Relaxed structures: Ni(001) on SiO2(0001) (quartz structure)

The metal film is strained to fit the substrate, and the learned potential PET-MAD placed it. DFT then relaxed the substrate's upper half and the film's two nearest planes, with the rest of the film rigid.

The substrate's slab alone (54 O and 27 Si atoms), relaxed in r2SCAN+rVV10:
81
Lattice="-2.4364 4.2199 0 -9.7456 -8.4399 0 0 0 32.4867" pbc="T T F"
O -9.951 -4.5 5.5
O -7.515 -0.28 5.5
O -2.642 -0.28 5.5
O -7.899 -6.153 5.584
O -5.462 -1.933 5.584
O -3.026 2.287 5.584
O -9.962 -7.763 5.731
O -7.525 -3.543 5.731
O -5.089 0.677 5.731
Si -8.489 -4.767 6.125
Si -6.052 -0.547 6.125
Si -1.179 -0.547 6.125
Si -10.864 -3.343 6.151
Si -5.991 -3.343 6.151
Si -3.554 0.877 6.151
O -8.633 -4.883 7.739
O -6.196 -0.663 7.739
O -1.324 -0.663 7.739
O -10.732 -3.395 7.778
O -5.859 -3.395 7.778
O -3.423 0.825 7.778
Si -9.812 -4.351 8.711
Si -7.375 -0.131 8.711
Si -2.503 -0.131 8.711
O -10.775 -5.514 9.27
O -8.338 -1.294 9.27
O -3.466 -1.294 9.27
O -9.106 -3.663 9.984
O -4.233 -3.663 9.984
O -1.797 0.557 9.984
Si -8.447 -2.298 10.525
Si -3.575 -2.298 10.525
Si -1.138 1.922 10.525
O -9.405 -6.737 11.128
O -6.968 -2.517 11.128
O -4.532 1.703 11.128
O -6.96 -5.953 11.707
O -4.524 -1.733 11.707
O -2.087 2.487 11.707
Si -8.44 -6.179 12.306
Si -6.004 -1.959 12.306
Si -3.567 2.261 12.306
O -8.932 -4.77 12.927
O -6.495 -0.551 12.927
O -1.623 -0.55 12.927
O -8.433 -7.302 13.474
O -5.997 -3.083 13.473
O -3.561 1.137 13.474
Si -9.93 -4.238 14.089
Si -5.057 -4.238 14.089
Si -2.621 -0.018 14.089
O -10.777 -5.5 14.622
O -8.341 -1.28 14.622
O -3.468 -1.28 14.622
O -9.14 -3.632 15.357
O -4.267 -3.632 15.357
O -1.831 0.588 15.357
Si -8.599 -2.217 15.905
Si -3.727 -2.217 15.905
Si -1.29 2.003 15.905
O -9.749 -6.758 16.838
O -7.313 -2.538 16.839
O -4.877 1.682 16.838
O -7.207 -5.668 16.873
O -4.77 -1.448 16.873
O -2.334 2.772 16.873
Si -9.64 -6.838 18.464
Si -7.186 -5.491 18.487
Si -7.203 -2.618 18.464
Si -4.75 -1.271 18.487
Si -4.767 1.602 18.464
Si -2.313 2.949 18.487
O -11.482 -4.046 18.89
O -6.609 -4.046 18.89
O -4.173 0.174 18.89
O -8.683 -5.673 19.025
O -6.246 -1.453 19.025
O -3.81 2.767 19.025
O -8.663 -2.406 19.113
O -3.79 -2.406 19.113
O -1.353 1.814 19.113

The strained film alone (40 Ni atoms), relaxed in r2SCAN+rVV10:
40
Lattice="-2.4364 4.2199 0 -9.7456 -8.4399 0 0 0 32.4867" pbc="T T F"
Ni -9.237 -7.636 21.392
Ni -10.455 -5.526 21.392
Ni -8.263 -4.26 21.392
Ni -6.07 -2.994 21.392
Ni -9.481 -2.15 21.392
Ni -3.877 -1.728 21.392
Ni -7.288 -0.884 21.392
Ni -1.684 -0.462 21.392
Ni -5.095 0.382 21.392
Ni -2.902 1.648 21.392
Ni -8.75 -5.948 23.033
Ni -6.557 -4.682 23.033
Ni -9.968 -3.838 23.033
Ni -4.364 -3.416 23.033
Ni -7.775 -2.572 23.033
Ni -5.583 -1.306 23.033
Ni -3.39 -0.04 23.033
Ni -1.197 1.226 23.033
Ni -4.608 2.07 23.033
Ni -2.415 3.336 23.033
Ni -9.238 -7.637 24.771
Ni -10.456 -5.527 24.771
Ni -8.264 -4.261 24.771
Ni -6.071 -2.995 24.771
Ni -9.482 -2.151 24.771
Ni -3.878 -1.729 24.771
Ni -7.289 -0.885 24.771
Ni -1.685 -0.463 24.771
Ni -5.096 0.381 24.771
Ni -2.904 1.647 24.771
Ni -8.751 -5.949 26.504
Ni -6.558 -4.683 26.504
Ni -9.969 -3.839 26.504
Ni -4.365 -3.417 26.504
Ni -7.776 -2.573 26.504
Ni -5.584 -1.307 26.504
Ni -3.391 -0.041 26.504
Ni -1.198 1.225 26.504
Ni -4.609 2.069 26.504
Ni -2.416 3.335 26.504
